Relaxed structures from a DFT study of Fe on Ir's site at the antiphase boundary on (110) in IrAl (Pm-3m)

They can include metastable forms and reference structures, such as a clean host or a free molecule. Learned potentials proposed many of the starting structures, and made any amorphous part.

A guest at one site (Al66FeIr65, net moment 0.1 μB), relaxed in r2SCAN:
132
Lattice="0 8.4674 0 -8.9811 0 0 -1.4968 0.7234 23.4705" pbc="T T T"
Ir -8.972 1.732 0.912
Ir -5.984 1.732 0.921
Ir -2.996 1.732 0.912
Al -7.48 3.847 0.926
Al -4.488 3.847 0.926
Al -1.494 3.846 0.923
Ir -8.979 5.966 0.923
Ir -5.984 5.966 0.927
Ir -2.989 5.966 0.923
Al -7.48 8.084 0.926
Al -4.488 8.084 0.926
Al -1.494 8.085 0.923
Al -7.481 1.728 3.047
Al -4.488 1.728 3.047
Al -1.494 1.728 3.04
Ir -8.978 3.845 3.028
Ir -5.984 3.845 3.031
Ir -2.99 3.845 3.028
Ir -8.978 8.08 3.028
Ir -5.984 8.08 3.031
Ir -2.99 8.08 3.028
Al -7.481 5.961 3.051
Al -4.487 5.961 3.051
Al -1.494 5.961 3.05
Ir -8.979 1.72 5.136
Ir -5.985 1.72 5.138
Ir -2.99 1.72 5.136
Ir -8.979 5.954 5.138
Ir -5.985 5.954 5.14
Ir -2.991 5.954 5.138
Al -7.482 3.835 5.176
Al -4.487 3.835 5.176
Al -1.494 3.835 5.175
Al -7.482 8.07 5.176
Al -4.487 8.07 5.176
Al -1.494 8.07 5.175
Ir -8.979 3.818 7.241
Ir -5.985 3.818 7.241
Ir -2.991 3.818 7.241
Ir -8.979 8.052 7.241
Ir -5.985 8.052 7.241
Ir -2.991 8.052 7.241
Al -7.482 1.706 7.314
Al -4.487 1.706 7.314
Al -1.494 1.706 7.314
Al -7.481 5.939 7.315
Al -4.488 5.939 7.315
Al -1.494 5.939 7.315
Ir -8.979 1.586 9.365
Ir -5.984 1.586 9.365
Ir -2.991 1.586 9.365
Ir -8.979 5.819 9.365
Ir -5.985 5.819 9.365
Ir -2.991 5.819 9.365
Al -7.482 7.975 9.45
Al -7.482 3.741 9.45
Al -4.488 3.74 9.451
Al -1.495 3.74 9.451
Al -4.488 7.975 9.45
Al -1.495 7.975 9.45
Al -8.977 0.45 11.658
Al -5.982 0.45 11.658
Al -2.989 0.449 11.659
Ir -7.479 2.603 11.741
Ir -4.485 2.603 11.743
Ir -1.493 2.603 11.743
Al -8.977 4.682 11.658
Al -5.982 4.682 11.659
Al -2.989 4.682 11.659
Ir -7.48 6.837 11.738
Ir -4.486 6.837 11.74
Ir -1.492 6.838 11.74
Al -8.976 2.485 13.796
Al -5.983 2.485 13.796
Al -2.989 2.485 13.803
Al -8.976 6.718 13.792
Al -5.983 6.718 13.792
Al -2.989 6.719 13.793
Ir -7.48 4.605 13.86
Ir -4.486 4.606 13.864
Ir -1.493 4.606 13.864
Ir -7.48 8.84 13.861
Ir -4.486 8.84 13.864
Ir -1.492 8.84 13.864
Al -8.976 4.588 15.931
Al -5.984 4.588 15.931
Al -2.989 4.585 15.934
Al -8.975 8.824 15.931
Al -5.984 8.824 15.931
Al -2.989 8.826 15.934
Ir -7.48 2.471 15.965
Ir -4.493 2.471 15.975
Ir -1.486 2.471 15.975
Ir -7.48 6.704 15.959
Ir -4.485 6.705 15.963
Ir -1.494 6.705 15.963
Al -8.942 2.463 18.099
Al -6.018 2.463 18.099
Al -2.989 2.463 18.054
Ir -7.48 4.577 18.07
Ir -4.488 4.58 18.071
Ir -1.491 4.58 18.071
Al -8.975 6.697 18.051
Al -5.986 6.697 18.051
Al -2.989 6.697 18.055
Ir -7.48 8.815 18.07
Ir -4.488 8.812 18.071
Ir -1.491 8.812 18.071
Fe -7.48 2.459 20.177
Ir -4.491 2.459 20.176
Ir -1.489 2.459 20.176
Al -8.942 4.529 20.166
Al -6.019 4.529 20.166
Al -2.99 4.582 20.166
Ir -7.48 6.692 20.176
Ir -4.498 6.693 20.176
Ir -1.482 6.693 20.176
Al -2.99 8.804 20.166
Al -8.941 8.858 20.166
Al -6.02 8.858 20.166
Al -8.941 2.457 22.23
Al -6.02 2.457 22.23
Al -2.99 2.457 22.277
Ir -7.481 4.572 22.283
Ir -4.488 4.575 22.283
Ir -1.492 4.575 22.283
Al -8.975 6.691 22.279
Al -5.986 6.691 22.279
Al -2.99 6.691 22.275
Ir -7.481 8.81 22.283
Ir -4.489 8.807 22.283
Ir -1.492 8.807 22.283

A guest at one site (Al66FeIr65, net moment 2.5 μB), relaxed in r2SCAN:
132
Lattice="0 8.4674 0 -8.9811 0 0 -1.4968 0.7234 23.4705" pbc="T T T"
Ir -8.978 1.732 0.928
Ir -5.984 1.732 0.928
Ir -2.99 1.732 0.928
Al -7.481 3.849 0.936
Al -4.488 3.849 0.935
Al -1.493 3.849 0.935
Ir -8.978 5.966 0.929
Ir -5.984 5.966 0.929
Ir -2.99 5.966 0.928
Al -7.481 8.082 0.937
Al -4.487 8.082 0.937
Al -1.494 8.082 0.937
Ir -8.978 3.845 3.037
Ir -5.985 3.845 3.037
Ir -2.991 3.845 3.034
Ir -8.978 8.079 3.039
Ir -5.985 8.079 3.039
Ir -2.991 8.079 3.038
Al -7.481 1.727 3.061
Al -4.488 1.727 3.06
Al -1.494 1.727 3.06
Al -7.481 5.962 3.061
Al -4.487 5.962 3.059
Al -1.494 5.962 3.06
Ir -8.979 1.72 5.148
Ir -5.984 1.72 5.148
Ir -2.991 1.718 5.145
Ir -8.978 5.956 5.15
Ir -5.984 5.956 5.149
Ir -2.991 5.956 5.145
Al -7.481 3.836 5.18
Al -4.482 3.836 5.176
Al -1.5 3.836 5.176
Al -7.482 8.073 5.188
Al -4.489 8.071 5.187
Al -1.492 8.071 5.187
Ir -8.987 3.814 7.238
Ir -5.976 3.815 7.238
Ir -2.991 3.819 7.243
Ir -2.991 8.054 7.249
Al -7.481 1.705 7.329
Al -4.487 1.707 7.326
Al -1.494 1.707 7.327
Al -7.482 5.945 7.319
Al -4.486 5.942 7.323
Al -1.496 5.942 7.322
Ir -8.977 8.064 7.264
Ir -5.986 8.063 7.263
Ir -8.964 1.633 9.421
Ir -5.998 1.631 9.419
Ir -2.991 1.591 9.367
Al -7.481 3.78 9.358
Ir -8.977 5.827 9.368
Ir -5.987 5.827 9.367
Ir -2.991 5.819 9.369
Al -4.483 3.749 9.46
Al -1.5 3.749 9.461
Al -7.482 7.996 9.468
Al -4.485 7.982 9.452
Al -1.497 7.982 9.452
Fe -7.481 2.49 11.587
Al -9.016 0.42 11.68
Al -5.944 0.421 11.679
Al -2.989 0.448 11.655
Ir -4.51 2.601 11.745
Ir -1.469 2.601 11.747
Al -8.966 4.658 11.653
Al -5.993 4.658 11.653
Al -2.989 4.668 11.657
Ir -7.479 6.834 11.741
Ir -4.482 6.826 11.741
Ir -1.496 6.826 11.742
Al -8.968 2.486 13.768
Al -5.991 2.486 13.768
Al -2.99 2.483 13.785
Ir -7.479 4.577 13.817
Al -8.974 6.716 13.784
Al -5.985 6.717 13.784
Al -2.989 6.713 13.788
Ir -7.479 8.87 13.831
Ir -4.488 4.601 13.854
Ir -1.491 4.601 13.855
Ir -4.482 8.838 13.863
Ir -1.497 8.837 13.864
Ir -7.48 2.47 15.95
Al -8.973 4.588 15.913
Al -5.987 4.588 15.913
Al -2.989 4.588 15.918
Ir -7.48 6.708 15.95
Al -8.975 8.823 15.917
Al -5.984 8.823 15.917
Al -2.99 8.822 15.928
Ir -4.487 2.471 15.957
Ir -1.491 2.471 15.957
Ir -4.488 6.704 15.956
Ir -1.49 6.703 15.956
Al -8.977 2.465 18.041
Al -5.983 2.465 18.041
Al -2.99 2.465 18.042
Al -8.977 6.698 18.042
Al -5.983 6.698 18.042
Al -2.99 6.697 18.043
Ir -7.48 4.58 18.06
Ir -4.487 4.581 18.064
Ir -1.492 4.58 18.064
Ir -7.48 8.817 18.065
Ir -4.487 8.814 18.066
Ir -1.492 8.814 18.066
Ir -7.48 2.461 20.175
Ir -4.487 2.46 20.174
Ir -1.493 2.46 20.174
Al -8.978 4.577 20.164
Al -5.983 4.577 20.164
Al -2.99 4.577 20.164
Ir -7.48 6.693 20.172
Ir -4.487 6.694 20.174
Ir -1.493 6.693 20.174
Al -8.977 8.811 20.166
Al -5.984 8.811 20.166
Al -2.99 8.811 20.166
Al -8.978 2.458 22.286
Al -5.984 2.458 22.286
Al -2.99 2.458 22.286
Ir -7.481 4.576 22.286
Ir -4.487 4.575 22.286
Ir -1.493 4.575 22.286
Al -8.978 6.692 22.286
Al -5.984 6.692 22.286
Al -2.99 6.692 22.286
Ir -7.481 8.808 22.286
Ir -4.487 8.808 22.287
Ir -1.493 8.808 22.287

A guest at one site (Al66FeIr65, net moment 0.1 μB), relaxed in r2SCAN:
132
Lattice="0 8.4674 0 -8.9811 0 0 -1.4968 0.7234 23.4705" pbc="T T T"
Ir -8.978 1.733 0.925
Ir -5.984 1.733 0.925
Ir -2.99 1.733 0.925
Al -7.481 3.849 0.934
Al -4.487 3.849 0.934
Al -1.494 3.849 0.934
Ir -8.978 5.967 0.924
Ir -5.984 5.967 0.925
Ir -2.99 5.967 0.925
Al -7.481 8.083 0.933
Al -4.487 8.083 0.933
Al -1.494 8.083 0.933
Ir -8.978 3.847 3.034
Ir -5.984 3.847 3.034
Ir -2.991 3.847 3.034
Ir -8.978 8.081 3.034
Ir -5.984 8.081 3.034
Ir -2.991 8.081 3.035
Al -7.481 1.729 3.058
Al -4.487 1.729 3.059
Al -1.494 1.729 3.059
Al -7.481 5.963 3.058
Al -4.488 5.963 3.058
Al -1.494 5.963 3.058
Ir -8.978 1.723 5.144
Ir -5.985 1.723 5.144
Ir -2.991 1.722 5.145
Ir -8.978 5.957 5.143
Ir -5.985 5.957 5.143
Ir -2.991 5.956 5.144
Al -7.481 3.838 5.184
Al -4.488 3.838 5.184
Al -1.494 3.838 5.184
Al -7.481 8.072 5.185
Al -4.488 8.072 5.185
Al -1.494 8.072 5.185
Ir -8.978 3.821 7.246
Ir -5.985 3.821 7.246
Ir -2.991 3.82 7.248
Ir -8.978 8.055 7.248
Ir -5.985 8.055 7.248
Al -7.481 1.708 7.326
Al -4.49 1.708 7.325
Al -1.492 1.708 7.325
Al -7.481 5.943 7.323
Al -4.486 5.943 7.32
Al -1.495 5.943 7.32
Ir -2.991 8.055 7.25
Ir -8.977 1.585 9.377
Ir -5.987 1.584 9.378
Ir -2.991 1.585 9.374
Ir -8.985 5.822 9.369
Ir -5.979 5.822 9.369
Ir -2.991 5.821 9.37
Al -7.482 3.748 9.453
Al -4.489 3.742 9.456
Al -1.494 3.742 9.457
Al -7.482 7.975 9.461
Al -4.494 7.981 9.466
Al -1.488 7.981 9.465
Al -2.989 0.447 11.665
Al -8.938 0.451 11.707
Al -6.021 0.451 11.707
Ir -7.479 2.596 11.741
Ir -4.489 2.603 11.739
Ir -1.489 2.603 11.74
Al -8.976 4.68 11.661
Al -5.982 4.68 11.662
Al -2.989 4.683 11.663
Ir -7.48 6.834 11.743
Ir -4.494 6.836 11.739
Ir -1.484 6.837 11.739
Al -8.942 2.435 13.791
Al -6.017 2.435 13.79
Al -2.989 2.486 13.786
Al -2.989 6.71 13.785
Al -8.945 6.759 13.79
Al -6.015 6.759 13.79
Ir -7.48 4.603 13.855
Ir -4.497 4.602 13.856
Ir -1.481 4.603 13.856
Fe -7.479 8.827 13.86
Ir -4.491 8.836 13.854
Ir -1.487 8.836 13.855
Al -8.974 4.587 15.916
Al -5.985 4.587 15.916
Al -2.989 4.586 15.911
Al -8.94 8.821 15.866
Al -6.02 8.821 15.866
Al -2.989 8.82 15.913
Ir -7.48 2.464 15.953
Ir -4.487 2.467 15.955
Ir -1.491 2.467 15.955
Ir -7.48 6.707 15.952
Ir -4.487 6.702 15.956
Ir -1.491 6.702 15.956
Al -8.976 2.46 18.036
Al -5.984 2.46 18.036
Al -2.989 2.459 18.034
Al -8.976 6.697 18.036
Al -5.984 6.697 18.036
Al -2.99 6.698 18.034
Ir -7.48 4.579 18.067
Ir -4.485 4.577 18.064
Ir -1.494 4.577 18.064
Ir -7.48 8.811 18.062
Ir -4.491 8.811 18.055
Ir -1.488 8.811 18.055
Ir -7.48 2.458 20.173
Ir -4.487 2.458 20.171
Ir -1.493 2.458 20.171
Al -8.977 4.576 20.161
Al -5.983 4.576 20.161
Al -2.99 4.575 20.16
Ir -7.48 6.692 20.175
Ir -4.487 6.692 20.171
Ir -1.493 6.692 20.171
Al -8.977 8.809 20.157
Al -5.984 8.809 20.157
Al -2.99 8.809 20.151
Al -8.978 2.457 22.282
Al -5.983 2.457 22.282
Al -2.99 2.457 22.281
Ir -7.481 4.574 22.285
Ir -4.487 4.574 22.284
Ir -1.493 4.574 22.284
Al -8.978 6.692 22.282
Al -5.983 6.692 22.282
Al -2.99 6.692 22.281
Ir -7.481 8.808 22.283
Ir -4.486 8.808 22.282
Ir -1.494 8.808 22.282

A guest at one site (Al66FeIr65), relaxed in r2SCAN:
132
Lattice="0 8.4674 0 -8.9811 0 0 -1.4968 0.7234 23.4705" pbc="T T T"
Ir -8.978 1.733 0.921
Ir -5.984 1.733 0.923
Ir -2.99 1.732 0.921
Al -7.481 3.848 0.931
Al -4.487 3.848 0.931
Al -1.494 3.848 0.93
Ir -8.978 5.966 0.923
Ir -5.984 5.966 0.925
Ir -2.99 5.966 0.923
Al -7.481 8.083 0.931
Al -4.487 8.083 0.931
Al -1.494 8.083 0.93
Ir -8.978 3.846 3.032
Ir -5.984 3.846 3.033
Ir -2.991 3.846 3.032
Ir -8.978 8.08 3.032
Ir -5.984 8.08 3.032
Ir -2.991 8.079 3.032
Al -7.482 1.728 3.055
Al -4.487 1.728 3.055
Al -1.494 1.728 3.055
Al -7.481 5.961 3.056
Al -4.487 5.961 3.056
Al -1.494 5.961 3.056
Ir -8.979 1.72 5.142
Ir -5.985 1.72 5.142
Ir -2.991 1.72 5.142
Ir -8.978 5.954 5.142
Ir -5.985 5.954 5.142
Ir -2.991 5.954 5.142
Al -7.481 3.836 5.182
Al -4.488 3.836 5.182
Al -1.494 3.836 5.182
Al -7.482 8.07 5.181
Al -4.488 8.07 5.181
Al -1.494 8.07 5.181
Ir -8.979 3.818 7.245
Ir -5.985 3.818 7.245
Ir -2.991 3.818 7.247
Ir -8.979 8.052 7.245
Ir -5.984 8.052 7.245
Ir -2.991 8.052 7.246
Al -7.481 1.706 7.32
Al -4.488 1.706 7.321
Al -1.494 1.706 7.321
Al -7.481 5.939 7.32
Al -4.487 5.939 7.32
Al -1.495 5.939 7.32
Ir -8.978 1.586 9.37
Ir -5.986 1.586 9.37
Ir -2.991 1.587 9.371
Ir -8.981 5.818 9.368
Ir -5.982 5.818 9.368
Ir -2.991 5.815 9.371
Al -7.482 3.742 9.457
Al -4.489 3.738 9.462
Al -1.494 3.738 9.462
Al -7.482 7.974 9.454
Al -4.488 7.976 9.455
Al -1.495 7.976 9.456
Al -8.974 0.449 11.663
Al -5.985 0.448 11.663
Al -2.989 0.453 11.666
Ir -7.479 2.603 11.743
Al -8.976 4.682 11.663
Al -5.983 4.682 11.663
Al -2.989 4.676 11.668
Ir -7.48 6.831 11.736
Ir -4.485 6.837 11.739
Ir -1.493 6.837 11.739
Ir -4.498 2.601 11.756
Ir -1.481 2.601 11.755
Al -8.944 2.484 13.839
Al -6.016 2.484 13.839
Al -2.989 2.485 13.795
Al -8.975 6.718 13.792
Al -5.984 6.718 13.792
Al -2.989 6.718 13.796
Ir -7.48 4.604 13.86
Ir -4.488 4.608 13.862
Ir -1.49 4.608 13.862
Ir -7.48 8.841 13.859
Ir -4.488 8.839 13.861
Ir -1.49 8.839 13.861
Al -8.942 4.542 15.923
Al -6.018 4.542 15.923
Al -2.989 4.595 15.922
Al -2.989 8.817 15.923
Al -8.941 8.87 15.922
Al -6.018 8.871 15.922
Fe -7.48 2.47 15.962
Ir -4.491 2.471 15.958
Ir -1.487 2.471 15.958
Ir -7.48 6.705 15.956
Ir -4.498 6.705 15.958
Ir -1.48 6.705 15.958
Al -8.94 2.464 17.989
Al -6.02 2.464 17.989
Al -2.989 2.463 18.036
Al -8.974 6.697 18.038
Al -5.986 6.698 18.038
Al -2.989 6.698 18.033
Ir -7.48 4.577 18.064
Ir -4.488 4.579 18.064
Ir -1.491 4.58 18.064
Ir -7.48 8.816 18.063
Ir -4.488 8.813 18.065
Ir -1.491 8.813 18.065
Ir -7.48 2.459 20.172
Ir -4.492 2.459 20.163
Ir -1.488 2.459 20.163
Al -8.976 4.575 20.157
Al -5.984 4.575 20.157
Al -2.99 4.574 20.155
Ir -7.48 6.694 20.177
Ir -4.486 6.692 20.173
Ir -1.494 6.692 20.173
Al -8.976 8.812 20.157
Al -5.984 8.812 20.157
Al -2.99 8.813 20.155
Al -8.977 2.457 22.276
Al -5.984 2.457 22.276
Al -2.99 2.458 22.27
Ir -7.481 4.574 22.284
Ir -4.487 4.574 22.282
Ir -1.493 4.574 22.282
Al -8.978 6.691 22.28
Al -5.983 6.691 22.28
Al -2.99 6.691 22.279
Ir -7.481 8.808 22.285
Ir -4.487 8.808 22.281
Ir -1.494 8.808 22.282

A guest at one site (Al66FeIr65), relaxed in r2SCAN:
132
Lattice="0 8.4674 0 -8.9811 0 0 -1.4968 0.7234 23.4705" pbc="T T T"
Ir -8.972 1.732 0.912
Ir -5.984 1.732 0.921
Ir -2.996 1.732 0.912
Al -7.48 3.847 0.926
Al -4.488 3.847 0.926
Al -1.494 3.846 0.923
Ir -8.979 5.966 0.923
Ir -5.984 5.966 0.927
Ir -2.989 5.966 0.923
Al -7.48 8.084 0.926
Al -4.488 8.084 0.926
Al -1.494 8.085 0.923
Al -7.481 1.728 3.047
Al -4.488 1.728 3.047
Al -1.494 1.728 3.04
Ir -8.978 3.845 3.028
Ir -5.984 3.845 3.031
Ir -2.99 3.845 3.028
Ir -8.978 8.08 3.028
Ir -5.984 8.08 3.031
Ir -2.99 8.08 3.028
Al -7.481 5.961 3.051
Al -4.487 5.961 3.051
Al -1.494 5.961 3.05
Ir -8.979 1.72 5.136
Ir -5.985 1.72 5.137
Ir -2.99 1.72 5.136
Ir -8.979 5.954 5.138
Ir -5.985 5.954 5.14
Ir -2.991 5.954 5.138
Al -7.482 3.835 5.176
Al -4.487 3.835 5.176
Al -1.494 3.835 5.175
Al -7.482 8.07 5.176
Al -4.487 8.07 5.176
Al -1.494 8.07 5.175
Ir -8.979 3.818 7.241
Ir -5.985 3.818 7.241
Ir -2.991 3.818 7.241
Ir -8.979 8.052 7.241
Ir -5.985 8.052 7.241
Ir -2.991 8.052 7.241
Al -7.482 1.705 7.314
Al -4.487 1.706 7.314
Al -1.494 1.705 7.314
Al -7.481 5.939 7.315
Al -4.488 5.939 7.315
Al -1.494 5.939 7.315
Ir -8.979 1.586 9.365
Ir -5.984 1.586 9.365
Ir -2.991 1.586 9.365
Ir -8.979 5.819 9.365
Ir -5.985 5.819 9.365
Ir -2.991 5.819 9.365
Al -7.482 7.975 9.45
Al -7.482 3.741 9.45
Al -4.488 3.74 9.451
Al -1.495 3.74 9.451
Al -4.488 7.975 9.45
Al -1.495 7.975 9.45
Al -8.977 0.45 11.658
Al -5.982 0.45 11.658
Al -2.989 0.45 11.659
Ir -7.479 2.603 11.741
Ir -4.485 2.603 11.743
Ir -1.493 2.603 11.743
Al -8.977 4.682 11.658
Al -5.982 4.682 11.658
Al -2.989 4.682 11.659
Ir -7.48 6.837 11.739
Ir -4.486 6.837 11.74
Ir -1.492 6.838 11.74
Al -8.976 2.485 13.796
Al -5.983 2.485 13.796
Al -2.989 2.485 13.802
Al -8.976 6.718 13.792
Al -5.983 6.718 13.792
Al -2.989 6.719 13.793
Ir -7.48 4.606 13.861
Ir -4.486 4.606 13.864
Ir -1.493 4.606 13.864
Ir -7.48 8.84 13.861
Ir -4.486 8.84 13.864
Ir -1.492 8.84 13.864
Al -8.976 4.588 15.931
Al -5.984 4.588 15.931
Al -2.989 4.585 15.934
Al -8.975 8.824 15.931
Al -5.984 8.824 15.931
Al -2.989 8.826 15.934
Ir -7.48 2.471 15.965
Ir -4.493 2.471 15.975
Ir -1.486 2.471 15.975
Ir -7.48 6.704 15.959
Ir -4.485 6.705 15.963
Ir -1.494 6.705 15.963
Al -8.942 2.463 18.099
Al -6.018 2.463 18.099
Al -2.989 2.463 18.054
Ir -7.48 4.577 18.071
Ir -4.488 4.58 18.071
Ir -1.491 4.58 18.071
Al -8.975 6.697 18.052
Al -5.985 6.697 18.052
Al -2.989 6.697 18.055
Ir -7.48 8.815 18.071
Ir -4.488 8.812 18.071
Ir -1.491 8.812 18.071
Fe -7.48 2.459 20.177
Ir -4.491 2.459 20.176
Ir -1.489 2.459 20.176
Al -8.942 4.529 20.166
Al -6.019 4.529 20.166
Al -2.99 4.582 20.166
Ir -7.48 6.692 20.176
Ir -4.498 6.693 20.176
Ir -1.482 6.693 20.176
Al -2.99 8.804 20.166
Al -8.941 8.858 20.166
Al -6.019 8.858 20.166
Al -8.942 2.457 22.231
Al -6.02 2.457 22.23
Al -2.99 2.457 22.277
Ir -7.481 4.572 22.283
Ir -4.488 4.575 22.283
Ir -1.492 4.575 22.283
Al -8.975 6.691 22.279
Al -5.986 6.691 22.279
Al -2.99 6.691 22.275
Ir -7.481 8.81 22.283
Ir -4.489 8.807 22.283
Ir -1.492 8.807 22.283

A guest at one site (Al66FeIr65), relaxed in r2SCAN:
132
Lattice="0 8.4674 0 -8.9811 0 0 -1.4968 0.7234 23.4705" pbc="T T T"
Ir -8.976 1.733 0.923
Ir -5.984 1.73 0.923
Ir -2.992 1.733 0.922
Al -7.479 3.848 0.928
Al -4.489 3.848 0.928
Al -1.494 3.848 0.924
Ir -8.976 5.965 0.922
Ir -5.984 5.968 0.923
Ir -2.992 5.965 0.923
Al -7.445 8.082 0.881
Al -4.523 8.082 0.88
Al -1.494 8.082 0.926
Al -7.48 1.726 3.047
Al -4.489 1.726 3.047
Al -1.494 1.724 3.045
Ir -8.979 3.845 3.031
Ir -5.984 3.845 3.035
Ir -2.989 3.845 3.031
Al -7.48 5.962 3.048
Al -4.489 5.962 3.048
Al -1.494 5.964 3.045
Ir -8.972 8.079 3.02
Ir -5.984 8.079 3.029
Ir -2.997 8.079 3.02
Ir -8.979 1.719 5.136
Ir -5.985 1.719 5.139
Ir -2.991 1.719 5.136
Ir -8.979 5.953 5.136
Ir -5.985 5.953 5.14
Ir -2.991 5.953 5.136
Al -7.481 3.835 5.174
Al -4.488 3.835 5.174
Al -1.494 3.835 5.173
Al -7.481 8.069 5.17
Al -4.488 8.069 5.17
Al -1.494 8.069 5.164
Ir -8.979 3.817 7.24
Ir -5.985 3.817 7.241
Ir -2.991 3.817 7.24
Ir -8.979 8.051 7.238
Ir -5.985 8.051 7.24
Ir -2.99 8.051 7.238
Al -7.481 1.704 7.312
Al -4.487 1.704 7.312
Al -1.494 1.704 7.311
Al -7.482 5.939 7.311
Al -4.488 5.939 7.311
Al -1.494 5.939 7.311
Ir -8.979 1.586 9.363
Ir -5.985 1.586 9.364
Ir -2.991 1.585 9.363
Al -7.482 3.741 9.447
Al -4.488 3.741 9.447
Al -1.494 3.741 9.447
Ir -8.979 5.82 9.363
Ir -5.985 5.82 9.363
Ir -2.991 5.82 9.363
Al -7.482 7.975 9.446
Al -4.488 7.974 9.446
Al -1.494 7.975 9.446
Al -8.977 0.45 11.655
Al -5.982 0.45 11.656
Al -2.989 0.45 11.655
Ir -7.479 2.605 11.739
Ir -4.486 2.605 11.739
Ir -1.492 2.605 11.739
Al -8.976 4.683 11.654
Al -5.982 4.683 11.654
Al -2.989 4.683 11.654
Ir -7.48 6.839 11.738
Ir -4.486 6.838 11.739
Ir -1.492 6.839 11.739
Al -8.977 2.485 13.79
Al -5.983 2.485 13.79
Al -2.989 2.485 13.791
Al -8.977 6.72 13.79
Al -5.983 6.72 13.79
Al -2.989 6.72 13.791
Ir -7.48 4.607 13.86
Ir -4.486 4.607 13.862
Ir -1.493 4.607 13.862
Ir -7.48 8.841 13.862
Ir -4.485 8.841 13.864
Ir -1.493 8.841 13.864
Al -8.977 4.589 15.928
Al -5.983 4.589 15.928
Al -2.989 4.589 15.929
Al -8.977 8.823 15.932
Al -5.983 8.823 15.932
Al -2.989 8.823 15.938
Ir -7.48 2.471 15.962
Ir -4.486 2.471 15.965
Ir -1.493 2.471 15.965
Ir -7.48 6.706 15.962
Ir -4.486 6.706 15.965
Ir -1.493 6.706 15.965
Al -8.976 2.462 18.054
Al -5.984 2.462 18.054
Al -2.99 2.46 18.057
Ir -7.48 4.579 18.067
Ir -4.485 4.579 18.071
Ir -1.494 4.579 18.071
Al -8.976 6.699 18.054
Al -5.984 6.699 18.054
Al -2.989 6.7 18.057
Ir -7.48 8.813 18.073
Ir -4.492 8.813 18.082
Ir -1.487 8.813 18.082
Ir -7.48 2.457 20.179
Ir -4.488 2.459 20.179
Ir -1.491 2.46 20.179
Al -8.975 4.576 20.174
Al -5.986 4.576 20.174
Al -2.99 4.576 20.177
Ir -7.48 6.694 20.179
Ir -4.488 6.692 20.179
Ir -1.491 6.692 20.179
Al -8.942 8.81 20.221
Al -6.019 8.81 20.221
Al -2.99 8.81 20.176
Al -8.942 2.409 22.286
Al -6.019 2.409 22.286
Al -2.99 2.463 22.286
Ir -7.481 4.574 22.286
Ir -4.498 4.574 22.286
Ir -1.482 4.574 22.286
Al -8.942 6.738 22.286
Al -6.019 6.738 22.286
Al -2.99 6.685 22.286
Fe -7.481 8.808 22.286
Ir -4.491 8.807 22.286
Ir -1.489 8.808 22.286
